Relaxed crystal structures

Ce2Pt6Al (P-3m1), relaxed in r2SCAN:
{"group": "P-3m1", "cell": {"a": 5.678, "c": 5.96}, "sites": [["Ce", "2d", "1/3", "2/3", 0.1687], ["Pt", "6i", 0.1714, 0.8286, 0.6924], ["Al", "1a", 0, 0, 0]]}

Ca2Rh2Al (C2/c), relaxed in r2SCAN:
{"group": "C2/c", "cell": {"a": 10.092, "b": 5.702, "c": 7.37, "beta": 102.21}, "sites": [["Ca", "8f", 0.3529, 0.1322, 0.3564], ["Rh", "8f", 0.1337, 0.1394, 0.0099], ["Al", "4e", 0, 0.086, 0.25]]}

Ca2CuAl2 (Immm), relaxed in r2SCAN:
{"group": "Immm", "cell": {"a": 4.379, "b": 5.371, "c": 9.775}, "sites": [["Ca", "4i", 0, 0, 0.3073], ["Cu", "2b", 0, 0.5, 0.5], ["Al", "4g", 0, 0.2434, 0]]}
